Relaxed point defects in Zn2CoIr4SiB2 (P4/mbm)

Each is one defect in a periodic cell, named by the atoms that it adds and removes. Nearby atoms may have rearranged, and its site needn't be the most stable one. Unless it was free, the lattice is the bulk crystal's, which may come from another functional.

One interstitial H atom (B16Co8HIr32Si8Zn16), relaxed in r2SCAN with the lattice free:
81
Lattice="0 0 5.6983 9.1268 -9.1429 0 9.1236 9.1396 -8.5475" pbc="T T T"
Ir 16.263 0.602 -7.128
Ir 14.201 2.547 -7.128
Ir 11.698 4.027 -7.128
Ir 8.49 7.165 -7.128
Zn 15.23 -1.601 -5.703
B 14.692 0.992 -5.706
Zn 12.086 1.538 -5.704
B 10.141 3.515 -5.706
Si 13.666 4.519 -5.681
B 8.054 5.597 -5.703
Zn 10.669 6.133 -5.695
Si 9.106 9.109 -5.705
Ir 13.016 -2.658 -4.279
Ir 11.037 -0.672 -4.279
Co 13.653 -0.065 -4.279
Ir 16.261 0.597 -4.279
Ir 9.773 1.941 -4.279
Ir 14.205 2.539 -4.279
Ir 11.688 4.018 -4.279
Co 9.079 4.545 -4.279
Ir 6.483 5.204 -4.279
Ir 8.49 7.165 -4.279
Si 13.67 -4.589 -2.855
Zn 10.679 -3.044 -2.856
Zn 15.23 -1.601 -2.855
B 12.614 -1.089 -2.854
Si 9.115 -0.023 -2.859
B 14.692 0.992 -2.852
B 5.596 1.059 -2.856
Zn 12.086 1.538 -2.854
Zn 7.547 3.002 -2.859
B 10.141 3.515 -2.852
Si 13.666 4.519 -2.877
B 8.054 5.597 -2.854
Zn 10.669 6.133 -2.862
Si 9.106 9.109 -2.853
Ir 11.734 -5.256 -1.43
Co 9.149 -4.601 -1.43
Ir 13.016 -2.659 -1.43
Ir 8.449 -1.99 -1.43
Ir 11.04 -0.668 -1.43
Co 13.657 -0.064 -1.43
Co 4.55 0.036 -1.43
Ir 7.194 0.662 -1.43
Ir 9.783 1.945 -1.43
Ir 5.199 2.625 -1.43
Co 9.079 4.545 -1.43
Ir 6.484 5.208 -1.43
Zn 6.174 -1.454 -0.112
Zn 7.548 -6.221 -0.019
B 10.169 -5.659 -0.006
Si 13.67 -4.589 -0.005
B 8.09 -3.572 -0.015
Zn 10.679 -3.044 -0.003
B 12.614 -1.089 -0.006
B 3.523 -1.044 -0.014
Si 9.115 -0.023 -0.001
B 5.596 1.059 -0.003
Zn 2.981 1.551 -0.004
Zn 7.547 3.002 -0.001
Ir 9.739 -7.235 1.419
Ir 11.735 -5.256 1.419
Co 9.144 -4.618 1.419
Ir 6.56 -4.136 1.419
Ir 4.012 -2.605 1.419
H 5.706 -2.616 1.419
Ir 8.438 -2.009 1.419
Ir 1.953 -0.687 1.419
Co 4.549 0.014 1.419
Ir 7.174 0.618 1.419
Ir 5.199 2.615 1.419
B 10.169 -5.659 2.845
Zn 2.981 1.551 2.842
Zn 7.548 -6.221 2.858
B 8.09 -3.572 2.854
B 3.523 -1.044 2.853
Zn 6.174 -1.454 2.951
Ir 9.73 -7.23 4.269
Ir 6.54 -4.092 4.269
Ir 4.032 -2.6 4.269
Ir 1.952 -0.675 4.269
